Relaxed structures: amorphous As33Sb21S46

A learned potential made each cell by melting and quenching, and set its density. DFT then relaxed only the atoms.

A cell of the glass (As27S37Sb17), relaxed in r2SCAN-D3:
81
Lattice="13.1677 0 0 0 13.1677 0 0 0 13.1677" pbc="T T T"
Sb 1.986 1.884 0.099
S 4.386 10.344 0.135
As 9.161 12.076 0.144
As 5.894 0.36 0.323
S 6.635 2.509 0.468
S 0.753 9.697 0.528
As 1.572 11.788 0.543
Sb 2.842 8.371 0.599
S 2.199 4.201 0.826
As 12.563 12.894 0.956
S 8.786 7.963 1.261
As 11.634 4.85 1.521
Sb 7.892 5.669 1.557
S 7.466 12.396 1.602
As 10.891 11.287 1.797
As 5.326 10.162 2.247
Sb 11.872 7.464 2.272
S 1.114 6.839 2.78
Sb 0.763 4.406 2.883
S 3.503 8.969 2.966
As 2.018 11.823 3.039
Sb 11.199 1.679 3.083
As 4.422 12.347 3.15
As 9.839 4.762 3.225
S 8.949 2.692 3.301
S 1.532 0.817 3.549
S 10.569 12.506 3.673
Sb 4.136 6.318 3.967
S 6.545 6.823 4.33
S 7.743 10.072 4.434
S 11.101 7.79 4.623
S 11.947 2.123 5.397
Sb 7.125 12.255 5.383
S 3.92 4.255 5.454
Sb 0.267 0.208 5.623
As 9.5 6.465 5.567
As 4.479 11.738 5.566
S 3.254 7.51 5.899
Sb 6.594 8.62 6.045
As 4.15 0.961 6.314
S 0.831 4.921 6.512
S 8.431 1.863 6.647
As 10.822 4.891 6.964
As 2.99 5.53 7.046
As 1.949 1.582 7.236
S 8.64 7.831 7.217
S 12.355 9.366 7.208
Sb 10.039 10.656 7.243
Sb 7.36 3.924 7.299
S 7.558 11.571 7.704
As 12.744 6.207 7.882
S 11.139 12.782 8.009
S 1.701 11.402 8.256
As 5.385 0.868 8.455
Sb 9.141 0.816 8.751
S 5.503 3.113 8.796
As 9.418 4.666 8.998
As 0.216 9.854 9.02
As 1.475 0.253 9.236
S 5.626 6.88 9.238
As 1.949 8.028 9.23
S 10.575 2.788 9.459
S 9.641 9.983 9.667
S 12.787 5.228 9.955
As 3.717 0.124 10.262
S 2.751 4.994 10.637
Sb 5.534 8.796 10.82
S 3.065 9.233 10.795
As 11.422 10.181 10.938
Sb 5.167 5.265 11.046
As 1.126 6.52 11.034
S 3.651 2.071 11.398
S 6.781 13.073 11.457
Sb 7.938 2.122 11.554
As 11.91 0.481 11.857
S 11.374 8.13 11.896
Sb 8.929 7.531 11.989
S 13.023 2.445 12.156
S 8.986 5.131 12.518
S 5.544 7.153 12.659
As 9.941 1.248 13.165

A cell of the glass (As27S38Sb17), relaxed in r2SCAN-D3:
82
Lattice="13.2214 0 0 0 13.2214 0 0 0 13.2214" pbc="T T T"
As 10.043 3.76 0.141
S 11.819 9.945 0.092
S 11.645 0.502 0.381
As 7.11 6.006 0.525
As 5.718 2.873 0.746
Sb 12.815 6.731 1.001
S 8.661 9.106 1.178
As 10.043 10.887 1.205
S 0.189 4.296 1.488
S 6.364 0.264 1.586
Sb 3.233 2.262 1.607
As 8.545 0.68 1.878
As 8.489 3.167 2.036
S 1.566 7.746 2.019
S 0.767 12.34 2.049
S 4.616 10.618 2.344
S 3.407 4.283 3.08
S 5.928 7.437 3.051
As 0.336 9.37 3.115
As 11.342 6.83 3.343
S 10.557 10.801 3.406
Sb 2.784 12.109 3.441
Sb 9.286 8.681 3.526
As 6.571 11.109 3.571
S 9.955 3.394 3.785
S 0.585 1.849 4.022
As 5.132 9.136 4.13
Sb 1.252 4.24 4.181
S 6.563 4.189 4.442
S 1.857 10.148 4.606
S 12.727 7.948 4.687
Sb 8.697 5.322 4.837
Sb 5.108 5.949 5.378
As 5.452 0.888 5.467
As 9.062 0.961 5.613
S 5.874 11.875 5.56
S 6.842 7.551 6.198
Sb 0.72 1.477 6.447
S 2.567 3.297 6.375
S 12.178 12.376 6.392
S 2.341 12.806 6.589
S 10.708 2.126 6.664
As 7.188 2.151 6.786
S 10.362 9.208 6.817
As 12.342 5.744 7.177
S 1.33 6.485 7.159
S 9.051 4.911 7.25
Sb 12.644 10.119 7.4
As 4.034 0.778 7.51
As 8.75 12.595 7.581
S 5.242 4.958 7.785
As 3.66 10.481 8.177
Sb 11.105 0.328 8.329
Sb 7.218 6.269 8.292
Sb 2.118 4.589 8.522
S 7.58 0.957 8.716
S 4.866 12.266 8.792
As 12.704 4.001 8.941
As 12.21 7.292 9.139
Sb 9.501 9.627 9.071
As 5.12 8.957 9.466
S 1.773 10.712 9.492
S 11.644 10.771 9.59
S 10.121 7.415 9.972
As 3.297 7.387 10.109
S 4.349 2.563 10.479
S 12.957 5.646 10.538
Sb 2.432 1.132 10.664
As 1.774 9.076 11.031
As 5.632 9.988 11.632
S 9.075 2.547 11.7
S 0.788 2.609 11.779
As 6.17 7.477 11.894
Sb 5.658 1.021 12.1
S 5.881 4.647 12.433
Sb 9.413 0.283 12.558
As 3.832 7.191 12.552
S 3.414 0.061 12.677
As 3.439 9.674 12.748
S 9.255 5.805 12.884
Sb 0.005 11.942 12.964
As 1.916 3.978 13.197

A cell of the glass (As27S37Sb17), relaxed in r2SCAN-D3:
81
Lattice="13.1677 0 0 0 13.1677 0 0 0 13.1677" pbc="T T T"
S 10.356 0.435 0.241
As 9.498 6.813 0.288
As 2.374 3.353 0.506
As 11.777 7.667 0.516
Sb 2.076 10.419 0.523
As 5.669 1.816 0.572
S 3.568 5.313 0.834
Sb 5.888 9.432 0.836
S 0.334 4.194 0.937
S 0.389 0.477 1.042
S 4.506 13.098 1.138
S 8.478 3.611 1.459
S 1.961 8.133 1.477
As 7.759 1.466 1.946
As 11.577 1.012 1.986
As 6.12 11.878 2.087
S 12.657 10.649 2.477
As 5.19 3.309 2.556
As 2.859 2.504 2.804
As 9.237 11.395 3.047
Sb 11.748 8.458 3.105
S 9.393 9.164 3.38
S 2.834 10.611 3.605
As 11.516 12.171 3.691
S 6.562 1.97 3.814
Sb 2.046 4.685 4.081
Sb 1.849 12.768 4.327
Sb 5.056 11.223 4.533
S 3.996 7.604 4.588
S 8.242 12.108 5.016
S 4.068 0.234 5.153
Sb 11.494 4.217 5.336
S 0.539 3.152 5.351
As 4.37 4.182 5.368
S 10.608 1.971 5.573
Sb 2.187 8.628 5.936
As 5.118 6.44 6.151
Sb 12.465 10.573 6.394
S 7.891 4.356 6.607
As 9.132 10.778 6.636
S 1.188 12.057 6.628
Sb 8.356 1.922 6.661
S 1.542 6.462 6.963
As 10.879 7.178 7.328
S 10.802 12.047 7.439
As 3.318 3.484 7.474
S 3.834 9.456 7.566
S 11.494 5.052 7.699
S 6.149 12.639 7.855
As 3.454 5.992 7.989
S 8.713 7.225 8.099
S 5.153 2.705 8.449
S 0.14 9.587 8.553
As 7.66 11.174 8.614
As 8.52 5.061 8.678
S 9.137 1.965 8.992
As 1.992 0.867 9.398
As 12.083 7.896 9.409
As 0.556 2.97 9.516
Sb 6.006 5.394 9.711
Sb 3.415 8.222 9.66
S 5.755 7.869 10.085
Sb 5.106 12.499 10.102
Sb 9.102 12.915 10.097
As 4.059 1.817 10.31
As 10.429 9.407 10.531
S 1.991 4.355 10.646
S 12.235 2.408 11.088
S 7.074 0.118 11.403
S 2.016 0.159 11.52
As 8.566 8.163 11.621
S 0.646 9.773 11.733
Sb 12.603 0.092 11.945
S 10.158 5.306 11.891
S 6.51 4.761 11.993
Sb 0.303 5.601 12.072
Sb 8.612 3.412 12.185
S 4.171 10.119 12.365
As 11.718 9.898 12.606
As 2.569 6.921 12.809
S 7.934 10.052 12.752

A cell of the glass (As27S38Sb17), relaxed in r2SCAN-D3:
82
Lattice="13.2214 0 0 0 13.2214 0 0 0 13.2214" pbc="T T T"
As 12.892 8.84 0.478
S 7.448 12.684 0.549
Sb 13.191 0.762 0.701
S 11.04 5.485 0.732
S 3.543 0.299 0.82
S 10.759 1.249 0.954
As 7.58 1.587 1.19
As 1.979 3.455 1.178
Sb 9.56 7.358 1.25
Sb 4.948 5.698 1.377
As 1.4 5.899 1.494
Sb 3.462 11.208 1.731
S 11.329 8.909 2.07
S 4.968 7.938 2.414
S 0.587 2.469 2.607
As 8.801 4.08 2.597
Sb 7.263 10.351 2.643
As 6.243 1.526 3.273
S 5.271 11.545 3.346
S 8.736 6.312 3.43
As 9.097 12.203 3.417
S 1.32 8.8 3.512
S 6.812 3.69 3.719
As 10.535 3.177 3.977
Sb 0.01 10.906 3.977
S 7.836 0.491 4.546
S 12.835 5.696 4.537
S 3.104 5.784 4.456
S 12.341 0.423 4.613
Sb 5.864 7.24 4.673
S 7.481 9.14 4.82
Sb 2.627 3.458 5.086
Sb 1.364 7.309 5.419
S 11.473 10.004 5.471
As 9.688 11.354 5.694
S 1.618 11.538 5.757
S 9.625 3.833 5.902
As 0.038 3.955 5.898
Sb 9.894 6.229 5.892
As 10.651 0.376 6.138
As 0.787 0.359 6.234
S 4.382 8.481 6.266
S 5.459 11.891 6.579
S 5.471 1.939 6.692
S 7.678 6.463 7.111
As 4.124 3.653 7.338
Sb 6.133 9.72 7.452
S 0.368 5.411 7.65
As 12.241 13.068 7.968
Sb 5.614 0.228 8.428
S 9.939 9.013 8.518
S 11.862 2.015 8.552
As 12.074 8.262 8.571
As 2.916 0.251 8.694
As 3.456 6.509 8.922
As 2.573 2.678 8.974
S 10.088 5.564 8.976
As 8.563 7.231 9.047
As 2.787 8.973 8.982
S 4.752 9.84 9.63
As 5.798 4.325 9.861
Sb 0.12 4.486 9.898
S 5.445 6.559 9.961
As 12.919 10.03 10.191
As 11.616 6.575 10.334
S 2.414 12.649 10.702
S 8.979 0.806 10.889
Sb 11.125 2.024 10.921
S 1.521 8.859 10.904
As 3.749 3.444 11.031
As 2.45 5.527 10.97
S 12.331 13.207 11.429
Sb 7.486 4.157 12.03
S 11.568 9.606 11.984
Sb 4.556 12.659 11.974
S 0.832 2.677 12.591
Sb 9.907 12.63 12.703
S 4.506 10.375 12.91
S 6.835 6.268 13.11
As 12.891 6.399 13.062
As 2.978 6.837 13.083
S 5.969 2.615 13.168

A cell of the glass (As27S37Sb17), relaxed in r2SCAN-D3:
81
Lattice="13.1677 0 0 0 13.1677 0 0 0 13.1677" pbc="T T T"
As 10.863 0.36 0.141
S 7.827 4.546 0.082
S 6.86 12.755 0.367
S 10.321 7.06 0.553
As 8.399 8.212 0.624
S 3.308 12.199 0.659
As 12.72 3.234 1.05
As 1.762 4.384 1.318
Sb 0.415 7.338 1.321
As 11.772 11.783 1.708
S 5.628 9.726 1.802
As 3.616 2.659 1.882
Sb 9.159 5.291 2.02
S 2.5 8.405 2.007
As 5.069 4.748 2.066
S 7.714 7.218 2.519
As 13.061 0.404 2.862
S 9.999 11.475 3.089
S 6.853 3.888 3.241
S 11.31 1.657 3.515
Sb 6.322 11.395 3.461
S 12.851 7.225 3.717
Sb 3.657 12.565 3.937
S 4.01 1.861 3.954
S 4.29 5.672 3.97
As 0.159 10.268 4.137
S 0.991 3.295 4.199
Sb 1.873 8.169 4.38
Sb 9.909 0.124 4.738
As 6.365 5.253 5.033
As 0.656 12.585 4.999
S 5.57 9.628 5.052
Sb 12.34 4.249 5.554
S 8.933 4.127 5.668
As 2.415 3.875 5.887
Sb 9.532 8.94 6.006
As 11.955 10.07 6.139
As 7.563 2.506 6.275
S 7.563 12.145 6.403
S 3.931 12.668 6.398
As 11.844 12.523 6.534
S 5.712 3.813 6.685
S 0.963 5.429 6.759
S 10.55 6.893 6.828
Sb 5.507 10.928 7.117
S 12.408 2.424 7.289
Sb 1.628 1.802 7.456
As 12.935 8.724 8.03
Sb 8.967 5.692 8.32
S 8.255 2.234 8.43
As 9.232 9.929 8.492
S 1.434 10.188 8.535
Sb 8.784 12.894 8.465
S 6.235 7.984 8.764
S 2.86 3.08 9.22
S 2.929 6.892 9.222
As 5.524 0.912 9.54
S 11.03 5.166 9.545
As 8.311 8.038 9.701
As 11.269 9.338 9.764
S 6.929 12.32 9.917
Sb 5.117 6.104 9.963
As 12.225 11.656 10.293
As 12.804 1.861 10.537
Sb 1.055 4.195 10.482
Sb 2.419 8.967 10.481
S 3.897 12.852 10.585
S 6.276 2.335 11.128
Sb 10.591 3.285 11.058
S 0.471 7.705 11.307
S 10.366 12.214 11.521
S 0.461 11.019 12.005
As 7.471 6.49 12.139
S 5.269 7.02 12.261
S 2.664 4.329 12.409
As 3.448 0.858 12.52
S 12.018 4.643 12.634
As 12.471 9.185 12.683
As 0.036 1.181 12.836
Sb 5.262 10.974 12.906
As 5.788 1.544 13.161

A cell of the glass (As25S36Sb17), relaxed in r2SCAN-D3:
78
Lattice="13.012 0 0 0 13.012 0 0 0 13.012" pbc="T T T"
S 1.676 1.326 0.2
As 7.752 6.942 0.309
Sb 3.349 7.449 0.355
As 12.612 4.464 0.512
As 8.681 4.644 0.477
As 4.34 3.507 1.198
Sb 12.69 7.031 1.405
S 8.555 1.307 1.454
S 9.121 7.985 1.771
Sb 8.082 10.205 2.144
S 11.595 3.436 2.212
S 5.716 5.002 2.203
As 10.028 5.033 2.543
As 6.582 1.197 2.598
S 11.048 12.178 2.559
S 1.605 6.117 2.767
Sb 3.191 0.305 2.908
S 5.863 9.461 2.906
Sb 9.766 1.045 3.587
Sb 6.445 3.541 4.042
S 3.177 11.304 3.981
As 12.717 11.929 4.034
S 0.351 1.175 4.092
S 8.883 3.99 4.195
S 7.523 0.15 4.373
S 12.879 8.841 4.523
S 4.088 1.594 4.847
S 6.561 6.865 4.941
Sb 0.961 6.701 5.049
As 6.167 9.12 5.106
S 8.338 9.843 5.443
As 9.529 7.91 5.826
S 12.001 4.197 5.884
S 3.185 7.392 5.901
S 11.394 11.717 5.879
As 1.078 1.634 6.191
Sb 4.308 12.669 6.357
As 11.623 2.071 6.68
As 7.821 6.299 6.694
Sb 12.64 9.773 6.795
As 1.742 12.423 6.98
S 7.451 2.593 7.297
S 10.648 8.52 7.664
As 2.303 7.906 7.908
Sb 7.735 12.102 8.014
Sb 12.449 5.103 8.132
Sb 5.061 1.945 8.187
S 1.845 4.495 8.15
S 3.572 9.757 8.254
As 6.648 7.181 8.711
S 9.812 0.157 8.817
S 11.491 2.884 8.836
As 5.134 5.136 8.926
As 0.966 0.41 9.415
Sb 8.58 2.224 9.406
As 2.893 6.056 9.508
S 7.968 10.32 9.631
S 3.231 0.401 9.835
S 6.482 0.543 9.751
S 8.359 6.143 9.797
Sb 0.494 10.963 10.399
Sb 4.409 10.241 10.541
S 4.565 7.907 11.223
As 8.974 7.752 11.293
As 5.583 4.87 11.419
As 0.392 1.974 11.459
S 11.022 6.928 11.648
Sb 8.555 11.735 11.618
S 2.412 10.753 11.911
S 11.505 0.883 11.992
As 10.65 4.702 11.979
Sb 3.819 0.538 12.266
As 5.702 2.551 12.366
As 3.335 4.91 12.432
S 1.054 7.574 12.448
S 10.487 10.509 12.496
As 12.31 11.868 12.638
S 6.954 10.423 12.943
